Relaxed structures: amorphous Sn50Ge30W20 oxide

A learned potential made each cell by melting and quenching, and DFT then relaxed it at 0 K.

A cell of the glass, with its volume free (Ge9O68Sn16W6), relaxed in r2SCAN+rVV10:
99
Lattice="11.1727 0 0 0 11.1727 0 0 0 11.1727" pbc="T T T"
Sn 1.565 2.792 0.131
O 7.685 7.264 0.119
Sn 3.524 10.565 0.05
O 2.174 0.79 0.422
O 5.632 1.424 0.545
O 5.104 5.827 0.551
O 10.977 1.726 0.745
O 0.893 4.535 0.958
Sn 1.7 7.676 1.306
O 4.622 10.312 1.657
O 10.622 10.551 1.661
Ge 7.963 7.001 1.854
Sn 0.926 0.745 2.221
O 3.203 4.99 2.222
O 1.623 2.619 2.328
O 3.564 7.5 2.278
O 9.211 8.173 2.284
O 8.71 5.553 2.512
O 6.36 7.112 2.53
O 5.694 4.364 2.556
W 4.725 6.104 2.586
O 4.148 1.804 2.789
W 1.39 4.533 2.753
O 0.937 8.888 2.771
Ge 4.056 0.077 3.016
O 1.163 6.444 2.974
O 2.359 10.921 3.095
W 9.989 9.555 3.216
Ge 5.356 2.888 3.378
O 10.793 4.355 3.419
O 8.561 10.367 3.641
O 6.786 1.935 3.684
O 11.065 0.298 3.969
W 9.14 4.84 4.247
O 2.108 4.164 4.39
O 4.695 6.02 4.371
Sn 1.319 7.956 4.513
O 4.591 10.598 4.562
O 7.443 5.325 4.824
O 10.544 8.648 4.751
O 8.993 3.153 4.854
O 4.81 3.336 5.041
Ge 0.853 0.502 5.448
O 2.34 1.419 5.376
O 3.246 8.232 5.354
Sn 7.457 1.903 5.512
O 10.013 5.762 5.533
Ge 3.395 9.973 5.677
O 1.596 10.059 5.678
Sn 5.754 5.092 5.931
O 1.548 6.501 5.856
O 8.338 0.28 5.99
Sn 2.889 3.26 5.968
O 5.752 1.031 6.432
O 8.057 8.075 6.409
O 10.976 1.068 6.715
O 6.868 3.457 6.714
O 0.991 3.581 6.746
O 3.866 4.919 6.734
O 5.33 7.151 6.685
Sn 0.278 5.452 7.045
Sn 3.265 6.812 7.114
O 3.924 10.515 7.264
Ge 9.539 8.212 7.431
O 10.277 9.741 7.404
Ge 6.852 7.505 7.597
O 3.626 2.204 7.685
O 7.085 5.726 7.707
Sn 9.144 0.129 7.759
W 4.789 0.892 7.888
O 10.911 7.215 7.858
O 8.909 2.195 7.995
Sn 11 2.506 8.149
O 10.054 4.427 8.134
Sn 8.064 3.998 8.275
O 2.695 8.286 8.3
O 1.806 5.768 8.39
O 7.591 10.503 8.835
O 6.193 1.661 8.948
O 8.525 7.807 8.851
O 10.532 0.662 9.216
O 4.655 5.589 9.241
O 6.199 8.007 9.245
O 1.198 2.9 9.413
Sn 1.382 7.428 9.519
O 4.632 11.121 9.671
Ge 7.792 9.035 10.028
O 7.478 4.445 10.083
Sn 6.392 6.097 10.173
W 6.572 0.627 10.534
Ge 3.724 5.173 10.694
O 9.332 9.561 10.723
O 8.224 1.221 10.982
O 3.406 3.508 10.951
O 2.543 6.431 10.965
Sn 9.961 0.216 11.062
O 0.212 7.535 11.095
O 2.339 9.051 11.064
O 6.659 10.027 11.113

A cell of the glass, with its volume free (Ge10O68Sn15W6), relaxed in r2SCAN+rVV10:
99
Lattice="11.3332 0 0 0 11.3332 0 0 0 11.3332" pbc="T T T"
O 6.721 6.351 0.083
O 4.464 10.99 0.308
Ge 3.037 10.062 0.661
O 3.348 6.477 0.817
Sn 5.141 5.547 0.933
Sn 8.706 6.133 1.033
O 1.551 10.829 1.089
O 8.242 4.101 1.231
O 7.249 10.852 1.184
O 3.827 2.535 1.285
O 10.127 11.166 1.446
O 10.478 5.615 1.833
O 10.055 8.318 2.186
O 3.529 9.287 2.204
O 1.297 7.759 2.438
O 5.71 4.335 2.524
O 0.753 1.959 2.638
O 5.171 6.835 2.572
O 6.725 1.888 2.731
O 7.9 6.775 2.666
Ge 11.154 6.934 2.727
Sn 3.187 7.266 2.737
W 8.034 3.177 2.762
W 10.023 10.004 2.835
Sn 4.826 2.535 2.966
O 9.539 2.371 3.157
O 3.961 0.833 3.611
O 6.041 10.031 3.569
O 0.13 10.116 3.715
Sn 6.556 6.03 3.846
O 2.619 5.81 3.985
Sn 4.111 10.113 3.979
O 7.804 4.312 4.108
O 8.694 10.103 4.091
W 0.181 2.331 4.212
O 10.721 6.79 4.428
O 11.023 4.063 4.596
O 3.817 8.184 4.575
Ge 7.113 10.568 4.809
O 4.327 3.028 4.901
O 10.58 1 5.075
O 2.389 10.746 5.062
O 1.686 2.218 5.213
O 5.241 5.32 5.21
O 7.461 0.861 5.316
O 7.471 6.898 5.36
Sn 3.423 1.229 5.583
Ge 10.907 5.533 5.606
Sn 2.673 6.821 5.676
O 1.216 8.151 5.771
O 4.806 10.959 5.824
O 6.895 9.56 6.298
Sn 9.1 1.235 6.384
O 8.835 3.121 6.445
O 1.161 5.513 6.417
Ge 1.851 9.634 6.355
W 4.721 4.142 6.497
O 9.664 5.739 6.798
O 4.894 2.008 7.013
Sn 7.59 7.765 7.028
O 3.75 5.846 7.075
O 3.247 9.041 7.291
O 0.593 10.424 7.28
O 3.145 3.59 7.411
O 6.243 4.172 7.436
Sn 5.088 9.745 7.438
O 9.144 10.917 7.352
O 2.619 0.858 7.519
Sn 8.352 4.516 7.732
O 10.992 1.658 8.059
O 5.935 8.104 8.212
Ge 0.971 0.457 8.278
Sn 2.03 5.043 8.253
O 7.643 6.249 8.431
Ge 4.117 1.319 8.456
O 8.558 8.687 8.606
O 1.69 7.073 8.748
O 4.992 11.165 8.842
O 0.408 4.201 8.965
Ge 9.061 10.361 8.991
O 9.042 3.521 9.288
Ge 10.688 2.917 9.395
O 3.62 2.258 9.799
O 7.706 11.134 9.781
O 1.577 0.371 9.88
O 10.52 10.533 9.886
O 2.91 5.323 10.038
Sn 7.283 7.622 9.979
W 2.175 7.022 10.51
O 6.18 9.131 10.686
O 2.838 8.769 10.803
O 6.086 1.515 10.934
O 10.831 2.136 10.944
O 5.338 4.19 10.875
O 9.035 7.361 10.892
Ge 4.728 2.6 11.116
W 6.329 10.945 11.088
Sn 0.132 0.301 11.307
O 0.662 6.852 11.265

A cell of the glass, with its volume free (Ge9O71Sn16W7), relaxed in r2SCAN+rVV10:
103
Lattice="11.346 0 0 0 11.346 0 0 0 11.346" pbc="T T T"
Sn 0.117 1.547 0.248
O 1.899 2.519 0.386
O 5.913 4.378 0.508
O 7.87 6.596 0.457
O 4.339 11.128 0.469
O 11.324 7.942 0.613
Ge 2.869 0.735 0.656
O 10.203 5.461 0.787
W 9.551 7.247 0.877
O 1.275 0.054 0.971
W 9.376 3.817 1.122
O 9.01 9.233 1.139
Sn 5.656 0.696 1.669
O 10.326 2.411 1.764
O 3.756 1.786 1.891
O 2.745 7.618 1.895
O 7.522 11.019 1.92
Sn 2.532 3.382 2.048
O 1.442 5.071 2.028
O 6.492 2.315 2.26
O 8.276 4.243 2.429
O 3.894 4.832 2.359
Sn 6.028 4.212 2.467
O 9.405 7.296 2.606
Ge 8.418 9.719 2.776
W 2.525 6.291 2.926
O 4.97 11.034 3.289
O 1.357 2.507 3.365
O 6.628 6.033 3.407
O 7.122 8.703 3.45
O 9.634 10.044 3.961
O 1.059 6.745 4.062
O 5.355 3.819 4.319
O 3.744 6.519 4.298
W 7.128 7.259 4.596
O 1.57 11.088 4.557
Ge 4.922 0.633 4.714
Ge 1.813 1.471 4.659
O 6.563 1.366 4.837
O 3.547 1.698 5.005
O 8.764 7.61 5.25
O 1.386 4.436 5.709
O 5.783 7.817 5.655
Ge 0.714 6.806 5.762
O 0.295 8.594 5.847
O 0.618 1.843 5.933
Ge 5.841 4.331 5.854
Sn 9.66 9.385 5.885
O 9.682 3.919 5.988
O 7.177 5.554 6.047
O 3.225 9.058 5.983
O 9.009 1.45 6.218
Ge 11.325 3.452 6.208
Sn 3.933 7.122 6.15
O 7.943 10.407 6.154
O 5.303 11.155 6.239
Sn 1.49 10.201 6.293
W 7.436 0.811 6.394
O 4.408 5.105 6.675
O 10.74 6.245 6.71
O 6.745 3.116 6.763
O 2.121 6.571 6.84
O 10.9 10.694 7.013
Sn 8.287 4.294 7.43
Sn 2.51 4.43 7.433
Sn 4.506 9.822 7.468
O 2.741 11.058 7.594
O 3.073 2.5 7.653
O 9.239 8.422 7.708
O 6.465 9.214 7.898
O 0.427 3.774 7.972
O 4.191 7.859 8.065
O 7.004 1.013 8.164
O 8.966 2.642 8.639
Sn 10.348 6.884 8.575
W 3.709 1.22 8.841
O 9.583 5.055 8.842
O 7.252 6.864 8.984
W 7.71 8.616 9.005
O 4.797 11.099 8.955
Sn 10.519 11.128 8.989
O 6.863 4.282 9.109
Ge 10.557 3.235 9.181
O 2.956 5.102 9.209
O 0.042 1.529 9.302
O 8.685 10.441 9.254
O 0.794 7.071 9.371
O 4.921 2.274 9.643
O 0.482 9.814 9.551
Sn 7.019 2.348 9.717
Sn 3.371 6.951 9.693
O 2.553 0.879 10.117
O 9.438 7.839 10.138
Ge 0.869 8.445 10.539
Sn 6.535 5.704 10.566
O 7.043 9.187 10.586
O 4.978 6.841 10.731
O 2.607 8.469 10.652
O 10.857 3.426 10.875
O 9.969 0.308 11.06
O 6.884 0.89 11.072
O 8.253 3.288 11.208
Sn 8.197 10.75 11.296

A cell of the glass, with its volume free (Ge10O70Sn16W6), relaxed in r2SCAN+rVV10:
102
Lattice="11.77 0 0 0 11.77 0 0 0 11.77" pbc="T T T"
O 9.572 10.363 0.023
O 1.516 3.203 0.081
Sn 11.654 10.582 0.127
O 6.569 7.608 0.222
O 5.234 1.761 0.555
O 8.485 5.736 0.595
O 10.761 7.297 0.816
Sn 5.78 3.566 1.236
O 5.606 5.557 1.182
O 1.656 10.52 1.283
O 6.969 10.556 1.475
O 2.168 5.386 1.742
O 4.969 8.996 1.677
O 9.91 0.323 1.796
W 2.152 3.462 1.825
W 9.347 6.722 1.767
O 8.598 8.357 1.918
O 11.133 9.75 1.919
O 2.051 1.529 2.012
Sn 8.989 10.33 2.03
O 3.907 3.473 2.104
O 1.892 8.092 2.159
Sn 5.891 7.216 2.303
O 4.247 11.404 2.261
Ge 2.566 11.682 2.307
O 7.051 2.937 2.53
O 10.505 2.791 2.62
Ge 0.913 9.427 2.727
Ge 5.642 10.379 2.746
Ge 2.582 6.666 2.919
O 10.379 5.928 3.083
O 7.618 6.397 3.16
Ge 10.231 1.189 3.256
O 1.153 3.654 3.292
O 4.257 6.722 3.328
O 1.783 10.795 3.704
O 6.145 8.874 3.796
Sn 10.983 4.183 3.88
O 8.878 10.326 3.982
O 6.135 11.582 3.984
O 8.737 1.373 4.23
O 3.95 1.678 4.199
O 0.076 8.909 4.268
O 11.437 0.617 4.351
Sn 7.443 2.928 4.42
O 1.756 6.579 4.491
O 9.059 4.196 4.668
Sn 7.85 5.818 5.122
Sn 7.87 11.511 5.194
O 6.473 4.429 5.26
W 4.815 0.829 5.403
Ge 1.011 7.891 5.389
Sn 0.678 11.118 5.493
O 0.052 4.457 5.582
Ge 6.237 8.776 5.596
O 4.033 10.975 5.603
O 6.617 1.502 5.663
O 7.265 7.445 6.021
O 1.925 9.306 5.967
O 4.715 8.286 6.264
O 6.708 10.289 6.298
O 1.625 0.671 6.536
O 9.097 0.009 6.701
O 9.137 5.942 6.778
O 0.231 7.221 6.767
O 4.223 1.582 6.938
O 11.407 10.198 6.879
Sn 11.089 5.502 7.018
Sn 3.54 9.585 7.083
O 8.95 8.912 7.517
Ge 9.818 10.441 7.521
Sn 2.711 0.975 8.147
O 11.123 3.918 8.245
O 3.14 7.94 8.34
Sn 8.697 7.189 8.387
O 3.265 10.863 8.508
O 10.598 6.307 8.909
O 1.394 2.125 9.106
O 7.04 6.622 9.212
O 9.846 10.845 9.247
O 3.978 1.635 9.632
O 8.703 4.443 9.825
W 10.407 4.214 9.899
O 6.857 1.082 9.964
W 3.282 7.332 10.005
O 4.485 6.032 10.171
O 9.413 8.084 10.185
O 7.176 9.801 10.18
Ge 8.895 9.799 10.268
O 1.63 6.787 10.499
Sn 11.377 7.314 10.641
O 0.308 9.151 10.639
W 5.306 1.015 10.685
Ge 0.752 2.036 10.702
O 10.821 2.587 10.664
O 4.013 8.634 10.941
Sn 6.532 5.833 10.967
O 6.33 3.886 11.115
O 11.218 5.295 11.097
O 4.89 11.082 11.093
O 0.736 0.411 11.222
Sn 5.873 9.449 11.648

A cell of the glass, with its volume free (Ge9O68Sn16W6), relaxed in r2SCAN+rVV10:
99
Lattice="11.1911 0 0 0 11.1911 0 0 0 11.1911" pbc="T T T"
O 10.742 6.45 0.091
Ge 3.88 9.427 0.192
Ge 5.971 0.463 0.346
O 5.38 4.76 0.524
W 9.218 10.864 0.695
O 10.89 10.098 0.765
O 1.652 7.733 1.024
O 2.986 3.384 1.098
O 7.391 0.013 1.242
Sn 7.726 7.784 1.165
W 10.226 5.125 1.268
O 4.795 1.031 1.449
O 3.574 6.138 1.545
O 8.658 6.088 1.566
Sn 1.382 9.609 1.741
O 3.404 9.678 1.848
O 9.659 0.98 1.913
W 4.123 4.385 1.863
O 5.899 7.95 1.883
O 0.532 5.396 2.248
O 8.72 9.176 2.274
O 9.649 3.735 2.495
O 7.175 2.455 2.603
Ge 8.859 2.236 2.911
Sn 2.189 6.743 2.916
O 1.201 11.163 3.067
Sn 5.599 1.302 3.227
O 4.838 3.245 3.207
O 0.964 8.35 3.329
O 5.779 5.634 3.418
O 2.918 4.885 3.528
Ge 5.375 7.364 3.473
O 3.728 7.732 3.799
O 3.807 0.559 3.963
O 6.812 11.068 4.045
Sn 8.188 9.592 4.15
O 1.872 2.397 4.18
O 9.133 1.401 4.44
O 9.59 6.447 4.375
O 6.672 8.213 4.441
W 2.096 0.617 4.479
Sn 6.063 4.082 4.662
O 1.206 6.251 4.832
O 10.026 9.439 4.789
Sn 1.604 4.259 4.92
Sn 11.033 7.767 4.896
O 8.014 4.015 4.981
O 5.962 2.067 5.108
O 10.743 3.726 5.065
Ge 9.436 4.966 5.251
O 2.268 10.076 5.398
O 0.586 0.957 5.919
Sn 6.762 0.532 6.071
Sn 10.074 1.969 6.069
O 4.936 7.223 6.133
O 5.006 4.416 6.249
O 7.75 9.927 6.185
O 5.173 10.294 6.26
Sn 6.329 8.518 6.511
O 3.108 0.98 6.585
O 1.901 3.54 6.733
O 7.782 6.983 6.706
Ge 3.462 10.429 6.659
O 10.706 7.536 6.898
O 9.596 5.084 7.021
O 8.492 1.202 7.053
Ge 4.652 5.863 7.162
O 2.93 5.947 7.416
Sn 1.525 1.636 7.705
O 6.139 1.534 7.804
W 9.219 6.974 7.782
O 10.819 2.584 7.893
O 3.191 9.62 8.166
O 5.982 8.568 8.442
Sn 2.35 4.459 8.553
O 0.83 11.165 8.579
O 5.425 5.589 8.715
O 8.755 8.473 8.669
W 7.537 1.375 8.926
O 7.399 10.735 9.028
O 8.408 2.972 9.064
Sn 10.069 4.125 9.051
O 0.58 5.253 9.067
O 2.387 2.614 9.194
Ge 1.731 9.82 9.161
O 9.075 5.889 9.251
O 0.888 8.305 9.295
Ge 7.247 8.963 9.568
O 2.932 5.546 10.204
O 9.173 0.623 10.412
O 6.48 1.707 10.417
Sn 4.943 6.301 10.486
Sn 1.355 6.796 10.463
O 3.831 7.937 10.5
O 6.755 7.398 10.603
O 2.364 10.227 10.787
O 5.388 10.165 10.786
O 8.332 9.258 11.029
O 10.268 3.889 11.091

A cell of the glass, with its volume free (Ge9O69Sn15W7), relaxed in r2SCAN+rVV10:
100
Lattice="11.2267 0 0 0 11.2267 0 0 0 11.2267" pbc="T T T"
O 8.789 8.622 0.126
O 4.313 0.636 0.191
Sn 6.152 7.789 0.393
O 5.105 6.058 0.766
O 4.634 9.137 0.903
O 11.143 2.832 1.06
Sn 9.955 4.482 1.088
O 1.55 5.793 1.165
W 0.862 7.372 1.163
O 9.413 0.221 1.31
W 1.22 1.543 1.301
O 10.286 6.461 1.34
O 7.985 4.296 1.447
O 5.231 3.275 1.455
W 6.205 4.762 1.492
O 2.299 8.428 1.533
O 1.263 10.96 1.592
O 6.724 0.873 1.724
O 7.24 6.905 1.762
O 2.747 2.198 1.88
Sn 4.738 1.374 2.024
Sn 8.98 7.914 1.963
O 10.955 8.644 2.316
Ge 3.522 9.369 2.419
W 8.257 0.428 2.565
O 7.866 9.491 2.644
O 4.127 10.931 2.89
O 10.496 4.464 3.002
O 0.306 1.277 3.125
O 8.781 2.013 3.326
O 6.047 4.941 3.288
O 4.405 8.105 3.328
Sn 0.237 10.366 3.297
O 9.176 7.145 3.824
O 2.14 9.556 3.775
O 5.057 2.065 3.946
O 9.573 10.74 3.944
O 3.457 5.452 3.981
Sn 10.515 2.716 4.17
O 0.836 6.176 4.242
Ge 10.254 5.831 4.301
O 6.964 11.144 4.271
O 1.27 3.511 4.594
Sn 8.054 9.52 4.683
Sn 5.727 3.869 4.921
W 2.122 5.044 4.994
Ge 4.778 8.473 4.954
O 9.489 4.322 5.096
O 6.525 8.238 5.17
O 0.33 9.658 5.344
O 1.991 0.505 5.48
Sn 5.734 0.865 5.539
Ge 2.26 10.001 5.531
O 4.185 10.019 5.578
O 6.932 5.299 5.804
O 10.61 1.741 5.894
O 3.901 3.845 5.852
O 6.718 2.542 5.965
O 10.26 6.496 6.038
O 4.393 7.312 6.276
O 8.792 9.019 6.383
Sn 10.635 8.381 6.539
Ge 0.9 1.318 6.603
O 2.082 5.599 6.761
Sn 6.399 6.935 6.809
O 6.794 10.834 6.815
Sn 8.932 5.009 6.877
O 2.146 8.878 6.9
O 4.352 1.162 6.965
Ge 3.613 2.698 7.215
O 1.837 2.637 7.293
O 10.638 4.437 7.678
O 8.073 6.572 7.846
O 0.732 0.177 7.942
O 5.806 8.594 7.989
Sn 3.653 8.403 8.097
O 7.918 4.014 8.325
O 5.539 5.696 8.285
O 10.868 8.134 8.408
W 6.839 10.166 8.492
O 3.866 3.656 8.659
Sn 2.557 5.138 8.663
O 8.551 10.029 8.943
O 3.164 6.898 9.233
O 6.015 0.26 9.283
O 10.5 2.138 9.33
Ge 10.816 3.867 9.286
W 6.937 5.203 9.314
O 3.596 9.855 9.441
Ge 0.316 0.758 9.544
O 1.172 4.419 9.823
Sn 10.08 8.987 9.965
O 7.247 6.738 10.231
O 9.656 4.619 10.387
O 6.234 9.371 10.371
O 10.953 10.65 10.425
O 6.357 4.203 10.631
O 1.54 1.348 10.705
O 0.484 7.855 10.733
Ge 4.722 10.366 10.696
